Relaxed structures: R-3m CuCrO2(1-102) on F-43m LiAlGe(100)

4 cells of CuCrO2(1-102) on 4 of LiAlGe(100), with [31-4-1] along [011]; the film is strained by +0.2% and −0.2% in the plane and +0.3% along its normal. The learned potential PET-MAD placed the film on the substrate, for up to three pairs of terminations. DFT then relaxed up to 6 Å on each side of the interface, with the rest of the substrate held and the rest of the film rigid, and the same atoms of each slab alone.

The interface (32 Al, 32 Cr, 32 Cu, 32 Ge, 32 Li and 64 O atoms), relaxed in r2SCAN+rVV10:
224
Lattice="8.4164 0 0 0 8.4164 0 0 0 57.6" pbc="T T F"
Li 8.411 0.02 7.078
Li 8.381 4.221 7.074
Ge 1.83 0.006 8.89
Ge 6.584 0.01 8.9
Ge 1.819 4.219 8.881
Ge 6.577 4.224 8.91
Al 8.41 2.119 9.01
Al 8.412 6.325 9.011
Al 4.207 0.006 10.327
Al 4.212 4.215 10.328
Li 2.172 2.12 10.543
Li 2.174 6.316 10.547
Li 6.251 2.111 10.568
Li 6.25 6.331 10.568
Al 0.008 0.006 10.737
Al 0.002 4.212 10.739
Ge 4.205 2.108 11.983
Ge 4.206 6.317 11.984
Ge 0.001 2.107 12.141
Ge 0.002 6.315 12.138
Li 0 0 13.544
Li 4.208 0 13.544
Al 2.104 2.104 13.544
Al 6.312 2.104 13.544
Li 0 4.208 13.544
Li 4.208 4.208 13.544
Al 2.104 6.312 13.544
Al 6.312 6.312 13.544
Ge 2.104 0 15.032
Ge 6.312 0 15.032
Ge 2.104 4.208 15.032
Ge 6.312 4.208 15.032
Al 0 0 16.52
Al 4.208 0 16.52
Li 2.104 2.104 16.52
Li 6.312 2.104 16.52
Al 0 4.208 16.52
Al 4.208 4.208 16.52
Li 2.104 6.312 16.52
Li 6.312 6.312 16.52
Ge 0 2.104 18.008
Ge 4.208 2.104 18.008
Ge 0 6.312 18.008
Ge 4.208 6.312 18.008
Li 0 0 19.495
Li 4.208 0 19.495
Al 2.104 2.104 19.495
Al 6.312 2.104 19.495
Li 0 4.208 19.495
Li 4.208 4.208 19.495
Al 2.104 6.312 19.495
Al 6.312 6.312 19.495
Ge 2.104 0 20.983
Ge 6.312 0 20.983
Ge 2.104 4.208 20.983
Ge 6.312 4.208 20.983
Al 0 0 22.471
Al 4.208 0 22.471
Li 2.104 2.104 22.471
Li 6.312 2.104 22.471
Al 0 4.208 22.471
Al 4.208 4.208 22.471
Li 2.104 6.312 22.471
Li 6.312 6.312 22.471
Ge 0 2.104 23.959
Ge 4.208 2.104 23.959
Ge 0 6.312 23.959
Ge 4.208 6.312 23.959
Li 0 0 25.447
Li 4.208 0 25.447
Al 2.104 2.104 25.447
Al 6.312 2.104 25.447
Li 0 4.208 25.447
Li 4.208 4.208 25.447
Al 2.104 6.312 25.447
Al 6.312 6.312 25.447
Ge 6.322 0.022 26.905
Ge 2.102 4.21 26.909
Ge 6.343 4.181 26.925
Ge 2.079 8.404 26.943
Li 6.29 6.392 28.314
Al 4.206 0.014 28.445
Li 6.313 2.039 28.379
Li 2.065 2.103 28.427
Al 4.247 4.21 28.418
Li 2.071 6.261 28.439
Al 0.032 4.156 28.528
Al 8.394 8.414 28.558
Ge 4.171 6.386 29.894
Ge 4.061 2.059 29.963
Ge 8.361 6.251 29.968
Ge 0.113 2.083 30.057
Li 2.759 4.248 30.605
Al 6.219 5.35 30.748
Al 6.278 2.714 30.892
Li 1.956 7.392 30.998
O 3.554 4.311 32.4
O 7.853 0.106 32.479
Cu 0.625 1.526 32.611
O 5.856 2.217 32.584
O 1.65 6.468 32.636
Cr 3.861 2.429 32.825
Cu 4.832 5.606 32.856
Cr 8.151 6.676 32.875
Cr 6.069 0.308 33.021
Cr 1.811 4.592 33.104
Cu 7.025 3.516 33.21
Cu 2.892 7.622 33.265
O 4.115 0.53 33.44
O 1.946 2.618 33.389
O 6.173 6.795 33.415
O 8.303 4.773 33.492
O 4.188 2.767 34.811
O 6.328 0.654 34.888
O 8.407 6.977 34.861
O 2.125 4.859 34.959
Cr 2.297 2.928 35.343
Cr 4.412 0.874 35.356
Cu 7.556 1.919 35.395
Cu 5.439 4.002 35.363
Cr 0.198 5.082 35.394
Cu 3.37 6.119 35.42
Cr 6.514 7.148 35.352
Cu 1.249 8.198 35.402
O 2.501 1.039 35.871
O 0.395 3.158 35.877
O 6.697 5.248 35.876
O 4.614 7.375 35.876
O 4.762 1.207 37.285
O 2.66 3.301 37.27
O 0.552 5.414 37.307
O 6.867 7.514 37.275
Cu 8.113 0.346 37.789
Cr 2.855 1.395 37.791
Cu 6.008 2.45 37.789
Cr 0.751 3.499 37.791
Cu 3.904 4.554 37.789
Cr 7.063 5.603 37.791
Cu 1.8 6.658 37.789
Cr 4.959 7.707 37.791
O 0.941 1.624 38.296
O 7.253 3.728 38.296
O 5.149 5.833 38.296
O 3.045 7.937 38.296
O 3.224 1.726 39.723
O 1.12 3.83 39.723
O 7.432 5.934 39.723
O 5.328 8.038 39.723
Cu 6.569 0.907 40.228
Cr 1.311 1.955 40.229
Cu 4.465 3.011 40.228
Cr 7.623 4.059 40.229
Cu 2.361 5.115 40.228
Cr 5.519 6.163 40.229
Cu 0.257 7.219 40.228
Cr 3.415 8.267 40.229
O 1.501 0.081 40.735
O 7.813 2.185 40.735
O 5.709 4.289 40.735
O 3.605 6.393 40.735
O 3.784 0.182 42.161
O 1.68 2.286 42.161
O 7.992 4.39 42.161
O 5.888 6.494 42.161
Cr 1.871 0.411 42.668
Cu 5.025 1.467 42.666
Cr 8.184 2.515 42.668
Cu 2.921 3.571 42.666
Cr 6.079 4.619 42.668
Cu 0.817 5.675 42.666
Cr 3.975 6.723 42.668
Cu 7.129 7.779 42.666
O 8.373 0.641 43.173
O 6.269 2.745 43.173
O 4.165 4.849 43.173
O 2.061 6.953 43.173
O 2.24 0.742 44.599
O 0.136 2.846 44.599
O 6.449 4.951 44.599
O 4.345 7.055 44.599
Cr 0.327 0.971 45.106
Cu 3.481 2.027 45.105
Cr 6.64 3.075 45.106
Cu 1.377 4.131 45.105
Cr 4.536 5.179 45.106
Cu 7.689 6.235 45.105
Cr 2.431 7.284 45.106
Cu 5.585 8.339 45.105
O 6.83 1.201 45.612
O 4.726 3.305 45.612
O 2.622 5.409 45.612
O 0.517 7.513 45.612
O 0.651 1.312 47.035
O 6.963 3.416 47.035
O 4.859 5.52 47.035
O 2.755 7.625 47.035
Cu 4.005 0.465 47.509
Cu 1.901 2.569 47.509
Cu 8.213 4.673 47.509
Cu 6.109 6.777 47.509
Cr 7.181 1.532 47.566
Cr 5.077 3.636 47.566
Cr 2.973 5.74 47.566
Cr 0.869 7.844 47.566
O 5.26 1.717 48.002
O 3.156 3.821 48.002
O 1.052 5.925 48.002
O 7.364 8.029 48.002
O 7.454 1.804 49.545
O 5.35 3.908 49.545
O 3.246 6.012 49.545
O 1.142 8.116 49.545
Cu 2.43 0.991 49.936
Cr 5.438 1.898 49.92
Cu 0.326 3.095 49.936
Cr 3.334 4.002 49.92
Cu 6.638 5.199 49.936
Cr 1.23 6.106 49.92
Cu 4.534 7.304 49.936
Cr 7.543 8.211 49.92
O 5.781 0.136 50.511
O 3.677 2.24 50.511
O 1.573 4.344 50.511
O 7.885 6.449 50.511

The strained slab of R-3m CuCrO2(1-102) alone (32 Cr, 32 Cu and 64 O atoms), relaxed in r2SCAN+rVV10:
128
Lattice="8.4164 0 0 0 8.4164 0 0 0 32" pbc="T T F"
O 7.915 0.134 7.045
O 5.81 2.238 7.045
O 3.706 4.343 7.045
O 1.603 6.447 7.045
Cr 6.092 0.416 7.555
Cu 0.726 1.363 7.588
Cr 3.988 2.521 7.555
Cu 7.037 3.467 7.588
Cr 1.884 4.625 7.555
Cu 4.934 5.572 7.588
Cr 8.197 6.729 7.555
Cu 2.83 7.676 7.588
O 4.106 0.538 7.952
O 2.001 2.641 7.953
O 8.313 4.745 7.953
O 6.21 6.849 7.952
O 6.321 0.648 9.441
O 4.217 2.752 9.441
O 2.113 4.856 9.441
O 0.009 6.96 9.441
Cr 4.403 0.834 9.904
Cu 7.578 1.905 9.901
Cr 2.299 2.938 9.904
Cu 5.473 4.009 9.9
Cr 0.195 5.042 9.904
Cu 3.37 6.113 9.9
Cr 6.507 7.146 9.904
Cu 1.266 8.217 9.9
O 2.504 1.041 10.423
O 0.4 3.145 10.423
O 6.712 5.249 10.423
O 4.609 7.353 10.423
O 4.751 1.184 11.831
O 2.647 3.288 11.831
O 0.543 5.392 11.831
O 6.855 7.496 11.831
Cu 8.101 0.328 12.346
Cr 2.843 1.376 12.348
Cu 5.997 2.432 12.346
Cr 0.739 3.48 12.348
Cu 3.893 4.536 12.346
Cr 7.051 5.584 12.348
Cu 1.789 6.64 12.346
Cr 4.947 7.688 12.348
O 0.929 1.606 12.854
O 7.241 3.71 12.854
O 5.137 5.814 12.854
O 3.033 7.918 12.854
O 3.212 1.707 14.28
O 1.108 3.811 14.28
O 7.42 5.915 14.28
O 5.316 8.02 14.28
Cu 6.557 0.888 14.785
Cr 1.299 1.936 14.786
Cu 4.453 2.992 14.785
Cr 7.612 4.04 14.786
Cu 2.349 5.096 14.785
Cr 5.507 6.144 14.786
Cu 0.245 7.2 14.785
Cr 3.403 8.248 14.786
O 1.489 0.062 15.292
O 7.801 2.166 15.292
O 5.697 4.27 15.292
O 3.593 6.374 15.292
O 3.772 0.164 16.718
O 1.668 2.268 16.718
O 7.981 4.372 16.718
O 5.877 6.476 16.718
Cr 1.859 0.392 17.225
Cu 5.013 1.448 17.223
Cr 8.172 2.496 17.225
Cu 2.909 3.552 17.223
Cr 6.068 4.601 17.225
Cu 0.805 5.656 17.223
Cr 3.964 6.705 17.225
Cu 7.117 7.76 17.223
O 8.362 0.622 17.73
O 6.258 2.726 17.73
O 4.154 4.83 17.73
O 2.05 6.934 17.73
O 2.229 0.724 19.157
O 0.125 2.828 19.157
O 6.437 4.932 19.157
O 4.333 7.036 19.157
Cr 0.316 0.953 19.663
Cu 3.47 2.008 19.662
Cr 6.628 3.057 19.663
Cu 1.365 4.112 19.662
Cr 4.524 5.161 19.663
Cu 7.678 6.217 19.662
Cr 2.42 7.265 19.663
Cu 5.574 8.321 19.662
O 6.818 1.183 20.169
O 4.714 3.287 20.169
O 2.61 5.391 20.169
O 0.506 7.495 20.169
O 0.639 1.294 21.591
O 6.951 3.398 21.591
O 4.847 5.502 21.591
O 2.743 7.606 21.591
Cu 3.993 0.447 22.066
Cr 7.169 1.513 22.122
Cu 1.889 2.551 22.066
Cr 5.065 3.617 22.122
Cu 8.201 4.655 22.066
Cr 2.961 5.721 22.122
Cu 6.097 6.759 22.066
Cr 0.857 7.825 22.122
O 5.248 1.698 22.56
O 3.144 3.803 22.56
O 1.04 5.907 22.56
O 7.352 8.011 22.56
O 7.442 1.785 24.102
O 5.338 3.889 24.102
O 3.234 5.994 24.102
O 1.13 8.098 24.102
Cu 2.418 0.973 24.493
Cr 5.427 1.88 24.477
Cu 0.314 3.077 24.493
Cr 3.323 3.984 24.477
Cu 6.626 5.181 24.493
Cr 1.218 6.088 24.477
Cu 4.522 7.285 24.493
Cr 7.531 8.192 24.477
O 5.769 0.117 25.068
O 3.665 2.222 25.068
O 1.561 4.326 25.068
O 7.873 6.43 25.068
